Relaxed surfaces of IrRuCu2 (P-3m1)

Miller indices refer to the conventional cell with roughly a = 2.7 Å, c = 16.8 Å. A slab's termination, or an adsorbate's site, needn't be the most stable one. Unless it was free, the lattice is the bulk crystal's, which may come from another functional.

A (0001) slab (4 Cu, 2 Ir and 2 Ru atoms), relaxed in r2SCAN:
8
Lattice="2.6672 0 0 -1.3336 2.3098 0 0 0 29.2719" pbc="T T F"
Cu 0 1.54 7.258
Cu 1.334 0.77 9.196
Ru 0 0 11.339
Ir 1.334 0.77 13.472
Ir 0 1.54 15.799
Ru 0 0 17.932
Cu 0 1.54 20.076
Cu 1.334 0.77 22.014
